Relaxed structures from a DFT study of interstitial H near the interface of SiO2 on the polar faces of 4H-SiC (model 3)

They can include metastable forms and reference structures, such as a clean host or a free molecule. Learned potentials proposed many of the starting structures, and made any amorphous part.

A periodic cell (C91H9O62Si119, charge +1), relaxed in r2SCAN:
281
Lattice="11.0972 0 0 -0.4268 11.089 0 -0.2774 0.1456 26.3739" pbc="T T T"
C 4.121 4.496 0.601
C 3.272 7.486 0.578
C 0.037 0.053 0.732
C 8.03 0.788 0.662
C 5.028 1.526 0.691
C 1.957 2.184 0.743
C 10.126 3.013 0.712
C 7.132 3.764 0.672
C 1.152 5.223 0.729
C 5.507 9.644 0.665
C 9.296 5.968 0.78
C 6.308 6.702 0.764
C 0.331 8.174 0.776
C 8.507 8.981 0.806
C 2.414 10.411 0.828
Si 3.714 2.753 1.218
Si 2.863 5.743 1.248
Si 9.772 1.262 1.252
Si 6.738 2.026 1.29
Si 0.723 3.5 1.313
Si 8.848 4.244 1.302
Si 5.844 4.973 1.3
Si 8.028 7.204 1.328
Si 5.008 7.941 1.286
Si 4.188 10.881 1.264
Si -0.106 6.458 1.35
Si 2.027 8.658 1.358
Si 10.227 9.446 1.387
Si 7.172 10.182 1.351
Si 1.62 0.542 1.603
C 9.732 1.275 3.184
C 6.728 2.017 3.2
C 3.721 2.759 3.169
C 0.744 3.499 3.212
C 8.855 4.238 3.203
C 5.854 4.965 3.216
C 2.881 5.733 3.167
C -0.098 6.462 3.238
C 8.015 7.215 3.218
C 5.008 7.94 3.188
C 2.038 8.667 3.249
C 7.167 10.159 3.228
C 4.168 10.886 3.187
C 10.176 9.425 3.269
C 1.611 0.542 3.396
Si 6.302 0.285 3.827
Si 8.453 2.51 3.811
Si 5.433 3.231 3.783
Si 2.447 4.01 3.805
Si 10.565 4.741 3.845
Si 7.582 5.477 3.827
Si 4.576 6.221 3.822
Si 6.723 8.43 3.835
Si 3.74 9.167 3.849
Si 3.337 1.038 3.866
Si 0.312 1.794 3.889
Si 1.607 6.949 3.859
Si 9.725 7.698 3.866
Si 0.765 9.885 3.932
Si 8.881 10.651 3.858
C 6.306 0.287 5.725
C 8.472 2.52 5.714
C 2.432 4.026 5.713
C 10.567 4.75 5.743
C 7.586 5.487 5.725
C 4.577 6.237 5.72
C 6.722 8.428 5.733
C 3.739 9.186 5.748
C 3.326 1.046 5.756
C 0.328 1.792 5.774
C 5.439 3.294 5.755
C 1.61 6.96 5.755
C 9.722 7.701 5.76
C 0.761 9.903 5.808
C 8.873 10.649 5.755
Si 6.847 1.941 6.339
Si 1.602 0.547 6.403
Si 9.737 1.276 6.382
Si 3.609 2.77 6.357
Si 0.734 3.523 6.384
Si 8.87 4.258 6.358
Si 5.88 5.066 6.352
Si 2.88 5.74 6.377
Si -0.095 6.473 6.387
Si 8.017 7.212 6.367
Si 5.012 7.954 6.371
Si 2.04 8.676 6.408
Si 10.146 9.416 6.41
Si 7.168 10.136 6.369
Si 4.171 10.898 6.384
H 5.411 2.939 6.811
C 6.729 2.019 8.213
C 3.727 2.777 8.233
C 8.875 4.252 8.234
C 5.863 4.992 8.228
C 8.015 7.206 8.249
C 1.605 0.556 8.293
C 9.72 1.282 8.254
C 0.76 3.518 8.269
C 2.88 5.73 8.262
C -0.09 6.479 8.275
C 5.01 7.938 8.257
C 2.036 8.679 8.295
C 10.146 9.422 8.3
C 7.159 10.141 8.254
C 4.163 10.893 8.259
Si 7.165 3.762 8.837
Si 10.991 0.057 8.937
Si 8.019 0.775 8.871
Si 4.999 1.528 8.875
Si 2.03 2.283 8.927
Si 10.147 3.006 8.881
Si 4.146 4.501 8.89
Si 1.178 5.245 8.918
Si 9.302 5.986 8.887
Si 6.311 6.723 8.877
Si 3.306 7.445 8.928
Si 8.447 8.917 8.927
Si 5.447 9.658 8.89
Si 2.456 10.403 8.922
Si 0.33 8.199 8.951
C 8.002 0.773 10.736
C 4.994 1.541 10.749
C 7.159 3.757 10.694
C 6.317 6.719 10.749
C -0.115 0.068 10.843
C 2.043 2.293 10.827
C 10.147 2.996 10.755
C 4.144 4.493 10.777
C 1.174 5.246 10.814
C 9.316 5.987 10.768
C 3.298 7.437 10.833
C 8.454 8.909 10.837
C 5.442 9.654 10.77
C 2.454 10.411 10.811
C 0.335 8.214 10.868
Si 6.721 2.026 11.289
Si 8.879 4.251 11.317
Si 5.873 4.989 11.313
Si 1.605 0.562 11.448
Si 9.667 1.296 11.436
Si 0.737 3.521 11.421
Si 8.023 7.163 11.447
Si 5.021 7.923 11.4
Si 7.153 10.14 11.397
Si 4.17 10.894 11.398
Si 3.759 2.785 11.474
Si 2.87 5.707 11.483
Si -0.087 6.483 11.474
Si 2.048 8.701 11.501
Si 10.148 9.441 11.526
C 6.714 2.005 13.095
C 8.902 4.261 13.136
C 5.855 4.993 13.126
C 1.605 0.597 13.326
C 0.707 3.526 13.296
C 5.027 7.889 13.27
C 7.138 10.117 13.267
C 4.189 10.892 13.276
C 9.611 1.306 13.357
C 3.79 2.789 13.448
C 2.865 5.684 13.438
C -0.064 6.494 13.391
C 8.026 7.118 13.371
C 2.08 8.731 13.431
C 10.153 9.468 13.485
Si 6.322 0.341 13.78
Si 3.359 1.032 13.925
Si 0.238 1.803 13.852
Si 8.281 2.661 13.867
Si 5.646 3.308 13.897
Si 10.51 4.766 13.896
Si 7.534 5.272 13.89
Si 4.632 6.147 13.873
Si 6.738 8.36 13.856
Si 2.386 3.922 14.05
Si 1.651 7.005 14.044
Si 9.714 7.691 14.028
Si 3.853 9.17 13.972
Si 8.776 10.668 14.009
Si 0.806 10.001 14.078
C 7.161 3.735 15.114
O 6.444 0.564 15.393
O 3.424 0.852 15.546
O 0.09 1.874 15.463
O 10.197 4.826 15.522
O 4.855 5.942 15.481
H 9.7 7.658 15.51
O 6.698 8.259 15.48
O 4.222 9.156 15.601
O 8.452 10.684 15.64
O 2.049 3.643 15.679
O 1.783 7.209 15.676
O 1.016 10.252 15.72
H 7.166 3.729 16.2
Si 1.014 2.654 16.533
Si 5.541 8.752 16.506
Si 7.104 11.11 16.463
Si 2.404 0.174 16.605
Si 10.504 4.887 17.11
Si 4.705 6.047 17.081
Si 1.864 6.759 17.233
O 1.708 1.453 17.345
O 6.291 9.959 17.288
O 7.906 1.212 17.467
O 0.004 3.438 17.522
O 0.577 5.887 17.488
O 3.169 5.861 17.488
O 5.195 7.538 17.514
O 5.514 4.867 17.805
O 2.732 10.534 17.816
O 9.315 5.492 18.032
O 1.835 7.854 18.421
Si 7.604 1.671 18.966
O 7.041 3.183 19.017
Si 5.727 4.104 19.214
O 10.512 7.646 19.425
Si 2.589 10.53 19.431
Si 9.627 6.269 19.452
O 4.469 3.173 19.632
O 6.536 0.679 19.693
Si 0.913 8.22 19.718
O 9.002 1.611 19.782
O 1.163 9.83 19.837
O 3.84 9.613 19.923
O 8.181 6.677 20.025
O 3.074 0.936 20.069
O 5.982 5.217 20.355
O 10.426 5.17 20.357
O 5.885 7.872 20.514
Si 3.855 2.178 20.766
Si 6.774 6.554 20.796
Si 4.782 8.933 21.046
O 1.362 7.619 21.167
Si 6.286 0.598 21.306
Si 9.058 1.691 21.388
O 5.038 1.547 21.68
O 2.928 3.043 21.764
O 9.413 3.188 21.838
Si 10.359 4.491 21.82
O 5.584 10.158 21.765
O 10.137 0.661 21.999
O 7.614 1.225 21.991
O 2.8 5.694 22.095
O 3.82 8.125 22.055
Si 2.472 7.271 22.291
O 0.696 4.136 22.449
O 7.107 6.393 22.38
Si 2.297 4.249 22.623
O 9.65 5.564 22.78
O 8.738 9.638 23.25
Si 8.262 6.001 23.428
Si 9.505 11.056 23.433
O 2.016 7.59 23.857
O -0.122 11.011 24.105
O 2.703 4.19 24.212
O 8.675 7.278 24.314
Si 8.062 8.739 24.413
O 9.041 0.829 24.466
O 7.774 4.918 24.503
O 6.455 8.613 24.525
O 5.28 4.128 24.607
O 7.149 2.432 24.662
O 3.96 9.115 24.681
O 5.964 11.104 24.66
O 4.088 6.408 24.76
Si 3.17 7.732 25.036
Si 3.918 4.824 25.097
Si 7.599 0.99 25.175
Si 6.762 3.881 25.185
Si 5.387 9.673 25.177
Si 0.828 0.388 25.546
O 1.372 1.962 25.697
O 8.545 9.441 25.784
O 1.749 10.543 25.779
H 4.759 1.658 25.966
H 9.881 3.184 25.986
H 0.822 5.365 26.004
H 6.044 6.833 26.041
H 9.052 6.131 26.064
H 0.054 8.329 26.052

A periodic cell (C91H9O62Si119, net moment 1 μB), relaxed in r2SCAN:
281
Lattice="11.0972 0 0 -0.4268 11.089 0 -0.2774 0.1456 26.3739" pbc="T T T"
C 4.123 4.502 0.589
C 3.272 7.49 0.575
C 0.036 0.056 0.73
C 8.031 0.792 0.654
C 5.028 1.53 0.681
C 1.957 2.188 0.734
C 10.128 3.016 0.713
C 7.135 3.769 0.66
C 1.153 5.225 0.729
C 6.312 6.715 0.741
C 5.508 9.649 0.659
C 9.297 5.971 0.777
C 0.332 8.177 0.776
C 8.51 8.987 0.802
C 2.414 10.414 0.824
Si 3.714 2.757 1.216
Si 9.77 1.267 1.258
Si 6.737 2.032 1.291
Si 0.725 3.502 1.32
Si 8.848 4.247 1.306
Si 5.85 4.988 1.286
Si 2.865 5.744 1.25
Si 8.029 7.208 1.327
Si 5.011 7.946 1.284
Si 4.188 10.888 1.264
Si -0.105 6.46 1.353
Si 2.028 8.662 1.36
Si 10.228 9.45 1.391
Si 7.174 10.187 1.351
Si 1.622 0.548 1.602
C 3.721 2.765 3.147
C 9.728 1.278 3.185
C 6.727 2.025 3.181
C 0.746 3.501 3.214
C 8.854 4.24 3.201
C 5.859 4.987 3.175
C 2.884 5.734 3.164
C -0.098 6.462 3.238
C 8.016 7.219 3.214
C 5.009 7.945 3.183
C 2.039 8.669 3.247
C 7.167 10.164 3.222
C 4.168 10.891 3.181
C 10.176 9.428 3.269
C 1.61 0.545 3.391
Si 6.303 0.299 3.826
Si 8.439 2.512 3.823
Si 5.437 3.262 3.797
Si 2.457 4.005 3.814
Si 10.565 4.739 3.848
Si 7.576 5.478 3.823
Si 4.583 6.219 3.817
Si 6.723 8.434 3.834
Si 3.742 9.171 3.848
Si 3.342 1.051 3.862
Si 0.309 1.796 3.893
Si 1.61 6.947 3.859
Si 9.726 7.698 3.866
Si 0.766 9.888 3.932
Si 8.879 10.655 3.859
C 6.316 0.282 5.714
C 3.308 1.042 5.745
C 8.439 2.514 5.723
C 5.447 3.277 5.692
C 2.46 4.005 5.72
C 10.572 4.742 5.743
C 7.579 5.478 5.722
C 4.587 6.221 5.717
C 6.723 8.427 5.731
C 3.74 9.173 5.744
C 0.318 1.79 5.774
C 1.611 6.953 5.753
C 9.72 7.697 5.759
C 0.76 9.901 5.806
C 8.872 10.648 5.753
Si 6.721 2.023 6.342
Si 8.864 4.245 6.348
Si 5.868 4.992 6.339
Si 1.603 0.553 6.396
Si 9.712 1.286 6.375
Si 3.743 2.775 6.361
Si 0.757 3.516 6.376
Si 2.887 5.723 6.366
Si -0.095 6.466 6.38
Si 8.009 7.201 6.359
Si 5.014 7.939 6.362
Si 2.042 8.671 6.401
Si 10.144 9.415 6.404
Si 7.162 10.145 6.361
Si 4.173 10.899 6.376
H 5.028 1.541 7.001
C 6.746 2.026 8.242
C 8.873 4.252 8.231
C 5.863 4.986 8.229
C 8.015 7.204 8.245
C 1.606 0.555 8.292
C 9.72 1.28 8.252
C 3.717 2.789 8.259
C 0.759 3.516 8.267
C 2.882 5.729 8.259
C -0.09 6.476 8.272
C 5.012 7.932 8.253
C 2.034 8.675 8.292
C 10.146 9.42 8.296
C 7.158 10.141 8.252
C 4.158 10.871 8.273
Si 7.161 3.761 8.836
Si 10.991 0.058 8.927
Si 8.016 0.78 8.864
Si 5.004 1.538 8.861
Si 2.033 2.286 8.919
Si 10.145 3.005 8.871
Si 4.152 4.498 8.888
Si 1.181 5.241 8.908
Si 9.301 5.981 8.877
Si 6.309 6.713 8.865
Si 3.307 7.441 8.918
Si 0.329 8.196 8.941
Si 8.444 8.916 8.917
Si 5.448 9.652 8.885
Si 2.453 10.399 8.917
C 8.003 0.769 10.736
C 7.16 3.759 10.699
C 6.317 6.717 10.745
C -0.115 0.066 10.839
C 4.993 1.537 10.755
C 2.041 2.29 10.827
C 10.146 2.995 10.752
C 4.146 4.494 10.782
C 1.175 5.244 10.81
C 9.317 5.985 10.764
C 3.298 7.436 10.83
C 8.455 8.906 10.832
C 5.444 9.651 10.77
C 2.452 10.408 10.812
C 0.335 8.211 10.864
Si 6.72 2.023 11.283
Si 8.879 4.249 11.312
Si 5.874 4.989 11.31
Si 1.604 0.561 11.442
Si 9.666 1.294 11.427
Si 0.737 3.518 11.413
Si 8.023 7.161 11.437
Si 5.022 7.921 11.392
Si 7.154 10.139 11.39
Si 4.17 10.894 11.39
Si 3.759 2.782 11.466
Si 2.871 5.705 11.475
Si -0.087 6.481 11.464
Si 2.048 8.699 11.493
Si 10.148 9.439 11.515
C 6.715 2.003 13.094
C 8.905 4.26 13.134
C 5.856 4.993 13.127
C 1.605 0.595 13.325
C 0.708 3.524 13.294
C 5.027 7.888 13.267
C 7.139 10.116 13.265
C 4.189 10.889 13.275
C 9.613 1.305 13.354
C 3.791 2.788 13.449
C 2.864 5.683 13.437
C -0.063 6.493 13.385
C 8.027 7.116 13.366
C 2.08 8.728 13.43
C 10.154 9.466 13.481
Si 6.322 0.339 13.774
Si 0.239 1.801 13.846
Si 6.739 8.358 13.849
Si 3.36 1.031 13.919
Si 8.283 2.66 13.862
Si 5.647 3.306 13.893
Si 10.512 4.765 13.889
Si 7.536 5.272 13.885
Si 4.631 6.146 13.866
Si 2.387 3.921 14.044
Si 1.65 7.002 14.037
Si 9.715 7.689 14.019
Si 3.853 9.168 13.966
Si 8.777 10.667 14.002
Si 0.806 9.999 14.071
C 7.164 3.734 15.113
O 6.441 0.559 15.391
O 3.424 0.852 15.543
O 0.091 1.871 15.459
O 10.208 4.831 15.52
O 4.851 5.947 15.479
H 9.702 7.657 15.502
O 6.7 8.258 15.475
O 4.221 9.151 15.6
O 8.455 10.683 15.637
O 2.049 3.644 15.68
O 1.774 7.201 15.676
O 1.015 10.249 15.718
H 7.171 3.727 16.198
Si 1.013 2.652 16.526
Si 5.543 8.751 16.499
Si 7.105 11.108 16.455
Si 2.401 0.173 16.597
Si 10.51 4.886 17.106
Si 4.707 6.05 17.076
Si 1.864 6.757 17.23
O 1.706 1.451 17.342
O 6.295 9.957 17.285
O 7.906 1.208 17.463
O 0.002 3.433 17.519
O 0.584 5.879 17.503
O 3.173 5.866 17.493
O 5.201 7.539 17.512
O 5.516 4.867 17.799
O 2.732 10.534 17.811
O 9.317 5.494 18.025
O 1.834 7.857 18.416
Si 7.605 1.671 18.96
O 7.044 3.184 19.012
Si 5.73 4.105 19.206
Si 9.63 6.269 19.444
O 10.512 7.649 19.423
Si 2.59 10.532 19.424
O 4.473 3.172 19.622
O 6.533 0.683 19.688
Si 0.915 8.222 19.714
O 9.002 1.61 19.778
O 1.163 9.833 19.832
O 3.841 9.616 19.917
O 8.183 6.675 20.018
O 3.074 0.938 20.062
O 5.982 5.219 20.347
O 10.431 5.17 20.348
O 5.888 7.874 20.509
Si 3.854 2.181 20.758
Si 6.776 6.554 20.791
Si 4.784 8.935 21.04
O 1.363 7.624 21.164
Si 6.285 0.603 21.301
Si 9.059 1.693 21.385
O 5.034 1.549 21.674
O 2.925 3.051 21.748
O 9.417 3.191 21.828
Si 10.362 4.496 21.814
O 5.586 10.161 21.755
O 10.134 0.66 21.995
O 7.611 1.235 21.982
O 3.82 8.127 22.045
O 2.797 5.699 22.086
Si 2.472 7.276 22.292
O 0.698 4.14 22.442
O 7.107 6.389 22.372
Si 2.3 4.254 22.619
O 9.651 5.575 22.763
O 8.739 9.639 23.244
Si 8.263 6 23.424
Si 9.503 11.058 23.434
O 2.014 7.6 23.851
O -0.125 11.016 24.102
O 2.713 4.189 24.201
O 8.67 7.281 24.304
Si 8.059 8.743 24.41
O 9.033 0.837 24.453
O 7.788 4.904 24.484
O 6.452 8.619 24.51
O 7.136 2.431 24.65
O 5.289 4.149 24.592
O 5.964 11.105 24.649
O 4.078 6.414 24.744
O 3.96 9.118 24.672
Si 3.167 7.738 25.04
Si 3.922 4.83 25.096
Si 7.594 0.995 25.176
Si 6.765 3.882 25.182
Si 5.386 9.677 25.178
Si 0.823 0.393 25.549
O 1.362 1.968 25.687
O 8.544 9.444 25.777
O 1.746 10.549 25.773
H 4.759 1.658 25.956
H 9.884 3.186 25.988
H 0.822 5.365 26.004
H 6.054 6.861 26.02
H 9.057 6.131 26.063
H 0.055 8.333 26.052

A periodic cell (C91H9O62Si119, charge -1), relaxed in r2SCAN:
281
Lattice="11.0972 0 0 -0.4268 11.089 0 -0.2774 0.1456 26.3739" pbc="T T T"
C 4.122 4.502 0.591
C 3.271 7.49 0.578
C 0.031 0.056 0.726
C 8.029 0.793 0.654
C 5.026 1.531 0.681
C 1.956 2.188 0.735
C 10.127 3.017 0.717
C 7.134 3.77 0.662
C 1.153 5.225 0.733
C 6.312 6.718 0.739
C 5.507 9.65 0.659
C 9.297 5.97 0.78
C 0.332 8.176 0.78
C 8.51 8.988 0.801
C 2.411 10.414 0.823
Si 3.713 2.756 1.225
Si 9.768 1.268 1.266
Si 6.733 2.032 1.3
Si 0.724 3.501 1.329
Si 8.848 4.245 1.316
Si 5.85 4.991 1.29
Si 2.863 5.743 1.26
Si 8.029 7.208 1.331
Si 5.012 7.947 1.292
Si 4.185 10.89 1.271
Si -0.106 6.459 1.361
Si 2.027 8.663 1.368
Si 10.228 9.45 1.395
Si 7.175 10.186 1.353
Si 1.618 0.547 1.601
C 3.719 2.764 3.147
C 9.724 1.279 3.187
C 6.724 2.025 3.181
C 0.746 3.5 3.218
C 8.852 4.238 3.205
C 5.859 4.991 3.17
C 2.884 5.733 3.167
C -0.097 6.461 3.241
C 8.017 7.219 3.214
C 5.008 7.947 3.185
C 7.168 10.161 3.215
C 4.166 10.893 3.18
C 2.04 8.669 3.251
C 10.175 9.427 3.269
C 1.602 0.543 3.383
Si 6.305 0.296 3.833
Si 8.431 2.51 3.842
Si 5.436 3.267 3.804
Si 2.46 4 3.832
Si 7.575 5.477 3.828
Si 4.583 6.221 3.823
Si 6.723 8.435 3.838
Si 3.331 1.049 3.869
Si 0.306 1.794 3.898
Si 10.564 4.736 3.856
Si 1.612 6.947 3.866
Si 9.725 7.698 3.87
Si 3.744 9.178 3.865
Si 0.766 9.889 3.935
Si 8.877 10.654 3.863
C 6.331 0.267 5.701
C 3.283 1.036 5.729
C 8.417 2.508 5.734
C 5.449 3.297 5.678
C 2.474 3.992 5.73
C 10.572 4.739 5.748
C 7.582 5.479 5.724
C 4.587 6.228 5.72
C 6.726 8.424 5.732
C 0.311 1.789 5.776
C 1.614 6.954 5.757
C 9.721 7.695 5.761
C 3.746 9.196 5.754
C 0.758 9.899 5.808
C 8.874 10.646 5.755
Si 8.858 4.233 6.349
Si 5.866 4.991 6.336
Si 1.603 0.554 6.391
Si 9.7 1.292 6.375
Si 6.653 2.004 6.377
Si 3.789 2.728 6.388
Si 0.768 3.514 6.376
Si 2.89 5.713 6.366
Si -0.092 6.464 6.38
Si 8.009 7.199 6.36
Si 5.009 7.951 6.362
Si 2.054 8.679 6.401
Si 10.146 9.415 6.404
Si 7.161 10.147 6.357
Si 4.188 10.968 6.404
H 5.031 1.538 7.012
C 8.876 4.256 8.235
C 5.865 4.983 8.23
C 8.016 7.204 8.247
C 1.61 0.555 8.293
C 9.727 1.278 8.255
C 6.779 2.034 8.266
C 3.701 2.805 8.277
C 0.756 3.516 8.27
C 2.883 5.733 8.262
C -0.089 6.477 8.274
C 5.015 7.928 8.256
C 2.032 8.675 8.294
C 10.147 9.42 8.298
C 7.159 10.142 8.253
C 4.155 10.848 8.292
Si 5.011 1.539 8.775
Si 7.168 3.756 8.839
Si 10.997 0.06 8.922
Si 8.022 0.786 8.867
Si 2.036 2.29 8.919
Si 10.145 3.006 8.868
Si 4.148 4.496 8.888
Si 1.183 5.24 8.905
Si 9.303 5.981 8.874
Si 6.309 6.708 8.861
Si 3.308 7.443 8.914
Si 0.331 8.196 8.937
Si 8.443 8.918 8.913
Si 5.445 9.651 8.886
Si 2.46 10.397 8.918
C 8.007 0.767 10.742
C 4.994 1.538 10.729
C 7.162 3.763 10.706
C 6.319 6.717 10.746
C -0.113 0.066 10.841
C 2.039 2.289 10.832
C 10.147 2.995 10.754
C 4.148 4.497 10.786
C 1.177 5.243 10.812
C 9.319 5.985 10.766
C 3.3 7.438 10.832
C 8.457 8.906 10.834
C 5.448 9.65 10.775
C 2.45 10.408 10.816
C 0.337 8.211 10.865
Si 6.711 2.021 11.269
Si 8.879 4.249 11.311
Si 5.875 4.989 11.31
Si 1.606 0.561 11.44
Si 9.667 1.294 11.424
Si 3.768 2.774 11.448
Si 0.739 3.517 11.41
Si 8.024 7.161 11.432
Si 5.025 7.923 11.389
Si 7.156 10.139 11.388
Si 4.174 10.905 11.375
Si 2.874 5.705 11.471
Si -0.086 6.481 11.459
Si 2.05 8.701 11.49
Si 10.15 9.44 11.51
C 6.716 2.004 13.089
C 8.908 4.261 13.137
C 5.857 4.995 13.13
C 1.606 0.594 13.328
C 0.71 3.524 13.297
C 5.029 7.888 13.268
C 7.142 10.115 13.268
C 4.191 10.89 13.271
C 9.615 1.305 13.356
C 3.793 2.788 13.448
C 2.865 5.684 13.439
C -0.062 6.493 13.385
C 8.028 7.116 13.367
C 2.081 8.727 13.434
C 10.156 9.466 13.483
Si 6.322 0.341 13.767
Si 0.24 1.801 13.844
Si 6.741 8.359 13.846
Si 3.364 1.032 13.914
Si 8.283 2.658 13.857
Si 5.647 3.304 13.887
Si 10.516 4.766 13.886
Si 7.537 5.271 13.885
Si 4.633 6.147 13.863
Si 2.392 3.92 14.039
Si 1.651 7.001 14.035
Si 9.716 7.689 14.016
Si 3.855 9.17 13.96
Si 8.779 10.668 13.999
Si 0.807 9.999 14.069
C 7.165 3.731 15.112
O 6.44 0.558 15.389
O 3.426 0.852 15.542
O 0.094 1.87 15.461
O 10.22 4.835 15.523
O 4.848 5.952 15.481
H 9.704 7.655 15.501
O 6.703 8.258 15.476
O 4.221 9.15 15.601
O 8.457 10.686 15.64
O 2.052 3.646 15.682
O 1.768 7.194 15.68
O 1.015 10.247 15.722
H 7.171 3.721 16.197
Si 7.104 11.108 16.448
Si 1.019 2.653 16.522
Si 5.545 8.753 16.494
Si 2.402 0.174 16.591
Si 10.517 4.884 17.106
Si 4.709 6.055 17.074
Si 1.864 6.756 17.232
O 1.71 1.452 17.343
O 6.295 9.958 17.285
O 7.901 1.208 17.463
O 0.007 3.431 17.521
O 0.589 5.875 17.524
O 3.177 5.873 17.504
O 5.206 7.542 17.515
O 5.516 4.87 17.799
O 2.732 10.537 17.81
O 9.322 5.491 18.026
O 1.832 7.859 18.418
Si 7.601 1.669 18.958
O 7.042 3.184 19.017
Si 5.728 4.107 19.204
Si 9.633 6.268 19.443
O 10.511 7.651 19.428
Si 2.587 10.534 19.421
O 4.471 3.174 19.623
O 6.527 0.684 19.688
Si 0.915 8.223 19.716
O 8.997 1.606 19.778
O 1.161 9.835 19.834
O 3.838 9.618 19.918
O 8.183 6.673 20.014
O 3.071 0.939 20.063
O 5.979 5.221 20.346
O 10.432 5.171 20.35
O 5.891 7.877 20.507
Si 3.85 2.183 20.758
Si 6.776 6.555 20.789
Si 4.783 8.935 21.039
O 1.363 7.629 21.167
Si 6.28 0.604 21.302
Si 9.055 1.691 21.385
O 5.029 1.55 21.675
O 2.921 3.053 21.746
O 9.415 3.19 21.823
Si 10.36 4.495 21.816
O 5.584 10.162 21.753
O 10.129 0.658 21.994
O 7.606 1.239 21.979
O 3.822 8.122 22.041
O 2.789 5.699 22.084
Si 2.471 7.277 22.298
O 0.695 4.136 22.444
O 7.107 6.388 22.368
Si 2.298 4.254 22.624
O 9.647 5.572 22.763
O 8.739 9.638 23.24
Si 8.259 5.999 23.426
Si 9.5 11.058 23.438
O 2.013 7.604 23.853
O -0.126 11.022 24.1
O 2.713 4.188 24.201
O 8.668 7.282 24.297
O 9.025 0.838 24.446
Si 8.057 8.745 24.41
O 7.781 4.902 24.48
O 6.45 8.622 24.502
O 7.134 2.432 24.647
O 5.286 4.15 24.592
O 5.961 11.105 24.647
O 4.071 6.412 24.74
O 3.961 9.115 24.669
Si 3.166 7.739 25.05
Si 3.921 4.83 25.105
Si 7.589 0.996 25.182
Si 6.761 3.88 25.189
Si 5.384 9.678 25.183
Si 0.82 0.393 25.553
O 1.36 1.968 25.684
O 8.545 9.441 25.773
O 1.743 10.547 25.769
H 4.755 1.659 25.956
H 9.883 3.187 25.992
H 0.821 5.365 26.008
H 6.053 6.868 26.018
H 9.06 6.126 26.066
H 0.055 8.332 26.056
